Relaxed crystal structures

Cd2Hf3O8 (C2/m), relaxed in r2SCAN:
{"group": "C2/m", "cell": {"a": 10.7, "b": 6.393, "c": 5.473, "beta": 104.45}, "sites": [["Cd", "4i", 0.7084, 0, 0.6078], ["Hf", "2c", 0, 0, 0.5], ["Hf", "4g", 0, 0.2585, 0], ["O", "8j", 0.1124, 0.2231, 0.3721], ["O", "4i", 0.097, 0, 0.878], ["O", "4i", 0.6023, 0, 0.9031]]}

HfGeO4 (P2/c), relaxed in r2SCAN:
{"group": "P2/c", "cell": {"a": 4.754, "b": 5.258, "c": 4.983, "beta": 96.85}, "sites": [["Hf", "2f", 0.5, 0.7148, 0.25], ["Ge", "2e", 0, 0.1734, 0.25], ["O", "4g", 0.2275, 0.0822, 0.974], ["O", "4g", 0.2588, 0.4023, 0.4027]]}

HfGeO4 (P21/c), relaxed in r2SCAN:
{"group": "P2_1/n", "cell": {"a": 6.197, "b": 6.709, "c": 6.544, "beta": 106.27}, "sites": [["Hf", "4e", 0.2699, 0.1307, 0.0713], ["Ge", "4e", 0.2863, 0.1515, 0.6061], ["O", "4e", 0.2632, 0.9852, 0.3961], ["O", "4e", 0.4086, 0.3649, 0.5396], ["O", "4e", 0.4809, 0.1075, 0.8568], ["O", "4e", 0.0922, 0.2289, 0.7441]]}

HfGeO4 (I41md), relaxed in r2SCAN:
{"group": "I4_1md", "cell": {"a": 6.55, "c": 6.145}, "sites": [["Hf", "4a", 0, 0, 0], ["Ge", "4a", 0, 0, 0.5054], ["O", "8b", 0, 0.3092, 0.9783], ["O", "8b", 0, 0.3056, 0.5196]]}
